Relaxed structures from a DFT study of CHF3 adsorbed on Si(100)-(2×1), with one H on each dimer atom

They can include metastable forms and reference structures, such as a clean host or a free molecule. Learned potentials proposed many of the starting structures, and made any amorphous part.

A slab (CF3H25Si56), relaxed in r2SCAN+rVV10 with the first 32 atoms held:
85
Lattice="10.8715 0 0 0 10.8715 0 0 0 27" pbc="T T F"
H 0.806 0.806 5.006
H 6.239 0.804 5
H 1.912 1.912 5.006
H 7.35 1.914 5
H 3.524 3.524 5.006
H 8.957 3.522 5
H 4.63 4.63 5.006
H 10.068 4.632 5
H 0.804 6.239 5
H 6.242 6.242 5.006
H 7.348 7.348 5.006
H 1.914 7.35 5
H 3.522 8.957 5
H 8.959 8.959 5.006
H 4.632 10.068 5
H 10.066 10.066 5.006
Si 0 0 5.928
Si 5.436 0 5.928
Si 2.718 2.718 5.928
Si 8.154 2.718 5.928
Si 0 5.436 5.928
Si 5.436 5.436 5.928
Si 2.718 8.154 5.928
Si 8.154 8.154 5.928
Si 4.077 1.359 7.287
Si 9.513 1.359 7.287
Si 1.359 4.077 7.287
Si 6.795 4.077 7.287
Si 4.077 6.795 7.287
Si 9.513 6.795 7.287
Si 1.359 9.513 7.287
Si 6.795 9.513 7.287
Si 8.131 0.023 8.644
Si 5.459 2.695 8.643
Si 10.848 2.743 8.644
Si 8.178 5.413 8.644
Si 2.694 5.459 8.644
Si 0.023 8.13 8.644
Si 5.413 8.177 8.643
Si 2.741 10.849 8.643
Si 1.36 1.361 9.917
Si 4.075 4.076 9.917
Si 6.797 6.795 9.917
Si 9.512 9.511 9.917
Si 6.796 1.36 10.084
Si 9.515 4.08 10.086
Si 1.356 6.792 10.086
Si 4.077 9.512 10.083
Si -0.001 0.001 11.229
Si 2.716 2.72 11.236
Si 5.437 5.435 11.228
Si 8.156 8.152 11.236
Si 5.436 0 11.482
Si 8.156 2.72 11.483
Si 0 5.436 11.496
Si 2.716 8.152 11.481
Si 9.592 1.285 12.722
Si 4.002 1.434 12.723
Si 1.435 3.997 12.737
Si 6.72 4.156 12.722
Si 4.154 6.718 12.719
Si 9.432 6.87 12.737
Si 6.87 9.437 12.722
Si 1.283 9.59 12.719
Si 2.213 0.503 13.94
Si 4.937 3.221 13.939
Si 3.237 4.923 13.937
Si 5.938 7.649 13.94
Si 10.359 8.673 13.937
Si 8.656 10.372 13.939
Si 0.509 2.202 13.951
Si 7.637 5.945 13.951
H 2.592 0.118 15.333
H 0.13 2.555 15.348
H 5.312 2.847 15.335
H 2.89 5.304 15.34
H 7.991 5.566 15.348
H 5.554 8.028 15.333
H 10.739 8.326 15.34
H 8.283 10.748 15.335
F 10.853 5.417 15.488
C 0.331 5.768 16.739
H 1.103 6.538 16.714
F 0.768 4.674 17.37
F 10.108 6.21 17.366

A slab (CF3H25Si56), relaxed in r2SCAN+rVV10 with the first 32 atoms held:
85
Lattice="10.8715 0 0 0 10.8715 0 0 0 27" pbc="T T F"
H 0.806 0.806 5.006
H 6.239 0.804 5
H 1.912 1.912 5.006
H 7.35 1.914 5
H 3.524 3.524 5.006
H 8.957 3.522 5
H 4.63 4.63 5.006
H 10.068 4.632 5
H 0.804 6.239 5
H 6.242 6.242 5.006
H 7.348 7.348 5.006
H 1.914 7.35 5
H 3.522 8.957 5
H 8.959 8.959 5.006
H 4.632 10.068 5
H 10.066 10.066 5.006
Si 0 0 5.928
Si 5.436 0 5.928
Si 2.718 2.718 5.928
Si 8.154 2.718 5.928
Si 0 5.436 5.928
Si 5.436 5.436 5.928
Si 2.718 8.154 5.928
Si 8.154 8.154 5.928
Si 4.077 1.359 7.287
Si 9.513 1.359 7.287
Si 1.359 4.077 7.287
Si 6.795 4.077 7.287
Si 4.077 6.795 7.287
Si 9.513 6.795 7.287
Si 1.359 9.513 7.287
Si 6.795 9.513 7.287
Si 8.13 0.024 8.644
Si 5.459 2.694 8.644
Si 10.849 2.741 8.644
Si 8.177 5.413 8.643
Si 2.695 5.459 8.643
Si 0.024 8.131 8.643
Si 5.413 8.178 8.644
Si 2.742 10.849 8.644
Si 1.361 1.36 9.918
Si 4.077 4.076 9.917
Si 6.795 6.796 9.917
Si 9.512 9.513 9.917
Si 6.792 1.356 10.086
Si 9.512 4.077 10.083
Si 1.361 6.796 10.083
Si 4.079 9.515 10.087
Si 0.001 0 11.23
Si 2.721 2.716 11.236
Si 5.436 5.436 11.23
Si 8.153 8.155 11.234
Si 5.435 0.002 11.495
Si 8.151 2.716 11.482
Si 0.002 5.436 11.481
Si 2.72 8.156 11.485
Si 9.589 1.284 12.72
Si 3.999 1.438 12.738
Si 1.436 4.003 12.722
Si 6.716 4.151 12.72
Si 4.154 6.718 12.723
Si 9.44 6.87 12.72
Si 6.872 9.434 12.733
Si 1.286 9.593 12.724
Si 2.202 0.513 13.95
Si 0.503 2.216 13.94
Si 4.927 3.233 13.948
Si 3.224 4.933 13.942
Si 7.654 5.935 13.936
Si 5.951 7.634 13.941
Si 10.372 8.657 13.938
Si 8.671 10.36 13.938
H 0.119 2.595 15.332
H 5.308 2.88 15.346
H 2.845 5.314 15.335
H 8.03 5.559 15.332
H 5.579 7.982 15.344
H 10.745 8.281 15.335
H 8.316 10.739 15.34
H 2.55 0.138 15.35
F 5.419 10.864 15.528
C 5.486 10.63 16.85
H 6.433 10.152 17.103
F 4.455 9.85 17.19
F 5.36 0.928 17.486

A slab (CF3H25Si56), relaxed in r2SCAN+rVV10 with the first 32 atoms held:
85
Lattice="10.8715 0 0 0 10.8715 0 0 0 27" pbc="T T F"
H 0.806 0.806 5.006
H 6.239 0.804 5
H 1.912 1.912 5.006
H 7.35 1.914 5
H 3.524 3.524 5.006
H 8.957 3.522 5
H 4.63 4.63 5.006
H 10.068 4.632 5
H 0.804 6.239 5
H 6.242 6.242 5.006
H 7.348 7.348 5.006
H 1.914 7.35 5
H 3.522 8.957 5
H 8.959 8.959 5.006
H 4.632 10.068 5
H 10.066 10.066 5.006
Si 0 0 5.928
Si 5.436 0 5.928
Si 2.718 2.718 5.928
Si 8.154 2.718 5.928
Si 0 5.436 5.928
Si 5.436 5.436 5.928
Si 2.718 8.154 5.928
Si 8.154 8.154 5.928
Si 4.077 1.359 7.287
Si 9.513 1.359 7.287
Si 1.359 4.077 7.287
Si 6.795 4.077 7.287
Si 4.077 6.795 7.287
Si 9.513 6.795 7.287
Si 1.359 9.513 7.287
Si 6.795 9.513 7.287
Si 8.131 0.024 8.643
Si 5.46 2.695 8.643
Si 10.848 2.741 8.644
Si 8.177 5.412 8.644
Si 2.695 5.459 8.644
Si 0.024 8.131 8.644
Si 5.412 8.177 8.644
Si 2.741 10.848 8.644
Si 1.358 1.359 9.918
Si 4.077 4.077 9.917
Si 6.795 6.794 9.917
Si 9.513 9.514 9.917
Si 6.795 1.36 10.084
Si 9.513 4.078 10.085
Si 1.359 6.794 10.084
Si 4.076 9.512 10.084
Si 0.001 -0.001 11.233
Si 2.718 2.719 11.231
Si 5.435 5.437 11.234
Si 8.154 8.154 11.231
Si 5.436 0 11.483
Si 8.154 2.719 11.487
Si 0 5.436 11.487
Si 2.717 8.153 11.485
Si 9.59 1.281 12.727
Si 4 1.435 12.721
Si 1.438 4 12.725
Si 6.717 4.154 12.728
Si 4.152 6.717 12.726
Si 9.436 6.874 12.725
Si 6.871 9.436 12.722
Si 1.281 9.588 12.726
Si 2.215 0.503 13.943
Si 0.515 2.207 13.942
Si 4.926 3.223 13.945
Si 3.225 4.928 13.948
Si 7.642 5.952 13.941
Si 5.939 7.652 13.943
Si 10.364 8.661 13.948
Si 8.658 10.362 13.945
H 2.593 0.129 15.338
H 0.149 2.583 15.338
H 5.303 2.836 15.336
H 2.847 5.305 15.342
H 8.019 5.587 15.338
H 5.564 8.029 15.338
H 10.741 8.283 15.342
H 8.272 10.74 15.336
H 8.319 2.893 15.659
C 8.409 2.988 16.744
F 9.334 3.901 17.064
F 8.765 1.82 17.291
F 7.243 3.367 17.281
